Relaxed structures from a DFT study of a Si dangling bond (backed by three Si, a centre of the Pb family) near the interface of SiO2 on Si(001) (model 3)

They can include metastable forms and reference structures, such as a clean host or a free molecule. Learned potentials proposed many of the starting structures, and made any amorphous part.

A reaction's end (H7O69Si133, net moment 1 μB), relaxed in HSE06:
209
Lattice="10.8886 0 0 0 10.8886 0 0.5359 0.1607 30.0152" pbc="T T T"
O 2.824 8.197 0.171
O 8.321 2.719 0.268
Si 4.408 4.127 0.637
Si 1.669 7.106 0.618
Si 3.941 9.32 0.641
Si 1.295 1.288 0.723
Si 7.252 1.574 0.782
Si 9.437 3.785 0.848
Si 7.468 7.39 0.794
Si 9.155 9.114 0.759
Si 2.834 5.425 1.862
Si 2.832 0.034 1.981
Si 8.332 5.528 1.988
Si 0.101 8.214 1.978
Si 5.587 8.219 1.956
Si 5.677 2.782 2.059
Si 8.306 10.857 2.104
Si 0.054 2.625 2.179
Si 4.231 1.394 3.331
Si 1.499 4.096 3.325
Si 4.232 6.774 3.273
Si 6.986 4.172 3.405
Si 9.725 6.8 3.386
Si 1.462 9.572 3.358
Si 6.85 9.577 3.415
Si 9.639 1.277 3.523
Si 2.861 8.161 4.641
Si 2.864 2.748 4.694
Si 0.175 5.442 4.738
Si 5.566 5.479 4.728
Si 8.288 8.178 4.691
Si 5.539 0.054 4.765
Si 8.299 2.748 4.759
Si 0.151 10.856 4.819
Si 1.511 1.386 6.09
Si 6.923 1.404 6.108
Si 4.216 4.105 6.076
Si 9.689 4.086 6.094
Si 1.529 6.824 6.067
Si 6.938 6.834 6.081
Si 4.184 9.528 6.059
Si 9.636 9.506 6.11
Si 5.57 2.759 7.449
Si 2.869 5.467 7.444
Si 8.307 5.452 7.42
Si 0.137 8.154 7.43
Si 5.567 8.197 7.431
Si 2.848 10.894 7.433
Si 8.292 10.91 7.446
Si 0.146 2.727 7.458
Si 4.208 1.382 8.773
Si 9.658 1.372 8.819
Si 1.511 4.092 8.798
Si 6.952 4.106 8.8
Si 4.226 6.832 8.813
Si 9.674 6.794 8.783
Si 1.48 9.534 8.787
Si 6.916 9.561 8.799
Si 5.553 0.054 10.144
Si 11.03 5.436 10.144
Si 8.292 8.163 10.103
Si 2.877 2.734 10.151
Si 8.294 2.743 10.178
Si 5.602 5.467 10.158
Si 2.843 8.195 10.161
Si 11.026 10.887 10.159
Si 1.521 1.365 11.499
Si 6.886 1.409 11.533
Si 4.252 4.094 11.511
Si 9.678 4.101 11.529
Si 1.504 6.782 11.502
Si 6.964 6.828 11.514
Si 9.635 9.503 11.467
Si 4.191 9.601 11.504
Si 11.063 2.723 12.837
Si 10.962 8.099 12.811
Si 5.578 8.235 12.791
Si 8.234 10.852 12.781
Si 2.915 5.454 12.862
Si 8.321 5.466 12.899
Si 2.853 10.936 12.928
Si 5.566 2.787 12.964
Si 9.612 1.326 14.046
Si 1.433 9.449 14.107
Si 1.565 4.068 14.202
Si 4.281 6.896 14.173
Si 6.896 9.538 14.216
Si 6.965 4.177 14.321
Si 9.658 6.805 14.307
Si 4.201 1.426 14.356
Si 10.883 10.758 15.37
Si 8.379 2.689 15.493
Si 2.816 8.18 15.492
Si 11.104 5.405 15.556
Si 5.758 5.777 15.633
Si 8.241 8.197 15.617
Si 5.594 10.92 15.632
Si 3.039 2.983 15.736
O 1.062 0.847 16.137
Si 10.113 3.656 16.737
Si 4.207 4.643 16.84
Si 4.053 9.618 16.807
Si 7.267 1.169 16.89
Si 1.785 6.576 16.868
Si 9.384 9.763 16.864
Si 0.818 2.015 17.23
O 2.331 2.612 17.221
Si 6.902 7.143 17.246
O 3.004 5.62 17.4
O 8.342 10.923 17.396
O 5.012 4.026 18.112
H 9.699 4.048 18.096
O 6.745 2.018 18.181
O 1.058 7.218 18.176
O 9.979 8.999 18.185
Si 5.372 8.57 18.375
O 11.177 1.281 18.569
Si 6.298 3.415 18.858
O 7.544 4.463 18.894
O 9.549 6.454 18.936
Si 10.602 7.695 18.923
Si 7.978 6.025 19.119
O 5.978 9.845 19.232
H 2.633 9.244 19.401
O 4.771 7.546 19.518
H 2.661 9.916 19.721
Si 10.881 1.288 20.151
O 5.815 3.12 20.354
O 11.022 8.167 20.41
O 9.292 1.224 20.509
O 4.632 0.795 20.747
O 0.631 2.646 20.71
O 7.721 6.312 20.711
Si 5.637 10.421 20.713
O 0.647 10.824 20.765
O 3.231 2.965 21.012
Si 4.574 7.686 21.126
Si 4.695 2.346 21.213
O 1.592 4.987 21.42
Si 10.894 9.463 21.367
O 7.011 10.936 21.359
O 3.054 7.272 21.478
O 4.934 9.214 21.539
Si 8.569 0.272 21.616
Si 1.77 3.369 21.584
O 9.31 9.724 21.597
O 5.535 6.705 21.965
Si 7.02 6.113 22.163
Si 2.339 6.098 22.325
O 6.964 4.558 22.628
O 5.202 2.524 22.742
O 0.739 9.186 22.767
O 8.743 0.941 23.066
O 1.525 2.848 23.088
O 3.474 5.272 23.126
O 1.355 6.737 23.426
O 7.742 6.947 23.35
Si 6.19 3.494 23.583
H 1.969 3.265 23.83
Si 0.66 8.094 23.948
O 10.028 7.751 24.282
O 7.198 2.558 24.422
Si 8.085 1.21 24.505
O 5.32 4.335 24.658
Si 3.918 5.121 24.658
Si 8.587 7.22 24.702
O 7.18 10.813 24.941
O 2.733 4.226 25.32
O 4.068 6.567 25.34
O 1.367 8.673 25.259
O 9.311 1.458 25.527
O 8.73 5.826 25.529
O 7.941 8.37 25.652
O 5.433 8.834 25.746
Si 6.878 9.561 25.931
H 2.852 10.618 25.89
O 0.759 2.695 26.175
Si 4.54 7.66 26.436
Si 2.148 9.454 26.436
Si 10.154 2.243 26.649
Si 2.035 3.575 26.623
O 9.36 3.621 26.994
Si 8.977 5.2 27
O 3.232 8.392 27.049
O 3.133 2.634 27.335
O 5.316 4.151 27.43
O 6.925 10.184 27.434
O 5.392 6.833 27.549
O 1.629 4.779 27.607
O 1.092 9.965 27.553
O 10.192 6.032 27.704
O 5.374 1.448 27.764
O 7.61 5.383 27.835
O 10.346 1.188 27.87
Si 4.578 2.828 28.023
Si 6.029 5.451 28.109
Si 6.156 0.233 28.507
Si 0.581 5.531 28.573
Si 11.025 10.775 28.575
O 9.929 9.75 29.199
O 1.387 6.72 29.31
O 5.109 10.194 29.323
H 7.721 7.304 29.378
O 7.217 0.931 29.497
O 4.411 3.135 29.604
O 10.905 4.462 29.632
O 5.775 5.362 29.713
H 2.384 2.388 29.762
O 0.964 0.36 29.875

A reaction's end (H7O69Si133, net moment 1 μB), relaxed in HSE06:
209
Lattice="10.8886 0 0 0 10.8886 0 0.5359 0.1607 30.0152" pbc="T T T"
O 2.822 8.197 0.172
O 8.319 2.719 0.268
Si 4.41 4.127 0.637
Si 1.669 7.105 0.62
Si 3.939 9.32 0.642
Si 1.293 1.29 0.724
Si 7.251 1.574 0.784
Si 9.436 3.784 0.849
Si 7.465 7.391 0.792
Si 9.154 9.115 0.757
Si 2.833 5.424 1.862
Si 2.828 0.034 1.981
Si 8.329 5.528 1.986
Si 0.098 8.213 1.977
Si 5.584 8.219 1.957
Si 5.675 2.781 2.061
Si 8.303 10.856 2.106
Si 0.05 2.623 2.182
Si 4.226 1.394 3.331
Si 1.494 4.096 3.325
Si 4.228 6.775 3.274
Si 6.982 4.173 3.405
Si 9.72 6.801 3.386
Si 1.457 9.572 3.357
Si 6.845 9.578 3.417
Si 9.633 1.277 3.526
Si 2.854 8.161 4.642
Si 2.857 2.747 4.693
Si 0.168 5.441 4.739
Si 5.56 5.478 4.728
Si 8.281 8.177 4.692
Si 5.531 0.054 4.767
Si 8.292 2.748 4.76
Si 0.145 10.855 4.819
Si 1.503 1.386 6.089
Si 6.913 1.405 6.109
Si 4.208 4.103 6.074
Si 9.681 4.087 6.096
Si 1.521 6.823 6.068
Si 6.931 6.834 6.081
Si 4.173 9.529 6.061
Si 9.629 9.505 6.109
Si 2.861 5.464 7.442
Si 8.297 5.453 7.424
Si 5.557 8.196 7.43
Si 11.016 8.154 7.432
Si 2.835 10.893 7.435
Si 8.282 10.908 7.444
Si 0.136 2.725 7.458
Si 5.56 2.761 7.451
Si 4.197 1.381 8.773
Si 9.645 1.371 8.816
Si 1.502 4.09 8.796
Si 6.939 4.11 8.805
Si 4.216 6.829 8.811
Si 9.663 6.795 8.788
Si 1.465 9.535 8.792
Si 6.908 9.559 8.798
Si 11.021 5.434 10.143
Si 8.279 8.161 10.109
Si 5.544 10.94 10.139
Si 2.865 2.732 10.151
Si 8.282 2.742 10.175
Si 5.59 5.473 10.167
Si 2.833 8.19 10.156
Si 11 10.885 10.164
Si 1.504 1.361 11.491
Si 6.872 1.408 11.528
Si 4.236 4.096 11.512
Si 9.666 4.1 11.524
Si 1.492 6.783 11.501
Si 6.954 6.835 11.531
Si 9.607 9.504 11.483
Si 4.186 9.589 11.493
Si 11.049 2.721 12.831
Si 10.945 8.097 12.812
Si 5.57 8.252 12.816
Si 8.192 10.851 12.803
Si 2.901 5.458 12.864
Si 8.313 5.462 12.903
Si 2.838 10.917 12.9
Si 5.553 2.78 12.956
Si 9.602 1.315 14.035
Si 1.436 9.431 14.101
Si 1.539 4.077 14.193
Si 4.282 6.886 14.179
Si 4.159 1.423 14.313
Si 6.957 4.164 14.317
Si 9.642 6.811 14.314
Si 6.858 9.566 14.273
Si 10.892 10.754 15.348
Si 8.381 2.681 15.482
Si 2.803 8.141 15.488
Si 11.085 5.401 15.561
Si 5.77 5.768 15.632
Si 8.232 8.213 15.627
Si 3.023 2.983 15.694
Si 5.422 0.194 15.878
O 1.049 0.881 16.092
Si 10.098 3.654 16.741
Si 4.232 4.601 16.818
H 4.853 1.238 16.905
Si 1.799 6.526 16.871
Si 3.918 9.579 16.913
Si 9.432 9.744 16.865
Si 7.35 1.168 16.951
Si 0.814 2.024 17.212
O 2.322 2.629 17.189
Si 6.904 7.145 17.248
O 3.03 5.578 17.39
O 8.421 10.916 17.427
H 2.933 10.388 17.681
O 5.064 3.946 18.055
H 9.671 4.044 18.097
O 1.093 7.161 18.192
O 10.049 8.977 18.171
O 6.911 2.024 18.266
Si 5.356 8.532 18.375
O 11.203 1.268 18.549
Si 6.347 3.414 18.867
O 7.555 4.498 18.913
Si 10.646 7.672 18.928
O 9.562 6.459 18.95
Si 7.987 6.056 19.133
O 5.96 9.83 19.206
O 4.795 7.51 19.54
Si 10.926 1.259 20.134
O 5.827 3.151 20.356
O 11.072 8.145 20.412
O 9.341 1.193 20.506
O 4.678 0.807 20.735
O 0.667 2.619 20.698
O 7.722 6.351 20.722
Si 5.653 10.413 20.692
O 0.709 10.79 20.724
O 3.255 2.965 21.018
Si 4.579 7.681 21.141
Si 4.722 2.354 21.212
O 7.051 10.884 21.322
O 1.602 4.975 21.42
Si 10.947 9.448 21.36
O 3.058 7.268 21.486
O 4.922 9.223 21.521
Si 8.602 0.245 21.604
Si 1.789 3.356 21.582
O 9.365 9.709 21.6
O 5.542 6.722 22.003
Si 7.031 6.133 22.176
Si 2.343 6.089 22.326
O 6.983 4.574 22.632
O 5.232 2.525 22.739
O 0.786 9.181 22.766
O 8.74 0.926 23.053
O 1.536 2.836 23.084
O 3.481 5.265 23.127
O 1.356 6.723 23.427
O 7.758 6.964 23.361
Si 6.212 3.502 23.581
H 1.976 3.255 23.828
Si 0.682 8.092 23.948
O 10.046 7.77 24.283
O 7.223 2.566 24.417
Si 8.096 1.208 24.496
O 5.335 4.336 24.656
Si 3.93 5.119 24.658
Si 8.608 7.233 24.709
O 7.186 10.818 24.943
O 2.747 4.223 25.323
O 4.077 6.566 25.34
O 1.392 8.664 25.261
O 9.328 1.452 25.511
O 8.749 5.836 25.53
O 7.961 8.38 25.662
O 5.448 8.829 25.742
Si 6.889 9.564 25.934
H 2.859 10.62 25.9
O 0.769 2.693 26.168
Si 4.553 7.658 26.435
Si 2.16 9.45 26.441
Si 10.163 2.24 26.638
Si 2.042 3.573 26.622
O 9.369 3.617 26.982
Si 8.985 5.197 26.997
O 3.25 8.393 27.054
O 3.135 2.629 27.338
O 5.318 4.149 27.429
O 6.928 10.185 27.437
O 5.403 6.831 27.548
O 1.633 4.776 27.607
O 1.097 9.956 27.555
O 10.197 6.028 27.709
O 5.377 1.447 27.764
O 7.617 5.373 27.83
O 10.352 1.183 27.859
Si 4.581 2.826 28.023
Si 6.036 5.446 28.108
Si 6.157 0.232 28.509
Si 0.586 5.525 28.575
Si 11.03 10.773 28.57
O 9.93 9.753 29.198
O 1.39 6.716 29.311
O 5.109 10.194 29.324
H 7.716 7.305 29.377
O 7.216 0.93 29.5
O 4.415 3.134 29.604
O 10.91 4.456 29.635
O 5.781 5.358 29.712
H 2.383 2.396 29.77
O 0.967 0.363 29.869
